Computed properties of Ta4TiRu7 (P3m1)

This crystal was derived from Ti5Co7 (P-3m1; itself a constructed crystal) by replacing Co by Ru, then replacing 80% of the Ti by Ta in an ordered pattern.

VASP relaxed the cell in r2SCAN, with PBE PAW potentials (Ti_sv, Ru_pv, Ta_pv), a 450 eV cutoff, Gaussian smearing of 0.1 eV. A copy was also relaxed with the machine-learned potential PET-OMat-S.

Computing times, on virtual CPUs of a shared Intel Xeon server
Method | k-points | One run
r2SCAN (VASP) | 7×7×4 | not given
r2SCAN (GPAW) | 7×7×4 | 18 min on 8 CPUs
MS0 (VASP) | 7×7×4 | not given
PET-OMat-S | n/a | under 1 s on 1 CPU
One run is the wall time to compute the 12-atom cell from scratch, at fixed geometry with those k-points, plus any analysis of its bands, orbitals and charges, which differs between methods.

A machine-learned potential finds that this structure, once disturbed, distorts and gains at least 22 meV per atom. The density of states is a broadened average over interpolated bands, and can be 20% or more from the value at the Fermi level itself.

Property | r2SCAN | PET-OMat-S
Formation energy (eV/atom) | −0.173 | −0.153
Volume per atom (Å³) | 15.68 | 15.90
Bulk modulus (GPa) | n/a | 238
Density of states within 0.4 eV of E_F (states/eV per atom) | 1.05 | n/a

It has no band gap in r2SCAN, and the states at the Fermi level are mainly Ru d and Ta d.

At 0 K, PET-OMat-S finds it unstable, with imaginary vibration at the zone centre (down to 80i cm⁻¹).

data_Ta4TiRu7
_symmetry_space_group_name_H-M 'P3m1'
_symmetry_Int_Tables_number 156
_cell_length_a 5.183
_cell_length_b 5.183
_cell_length_c 8.089
_cell_angle_alpha 90
_cell_angle_beta 90
_cell_angle_gamma 120
loop_
_atom_site_label
_atom_site_fract_x
_atom_site_fract_y
_atom_site_fract_z
Ta1 0 0 0.9995
Ta2 0.3333 0.6667 0.0691
Ti1 0.6667 0.3333 0.9312
Ta3 0.3333 0.6667 0.4462
Ta4 0.6667 0.3333 0.5566
Ru1 0 0 0.4989
Ru2 0.1742 0.3483 0.749
Ru3 0.3486 0.1743 0.2505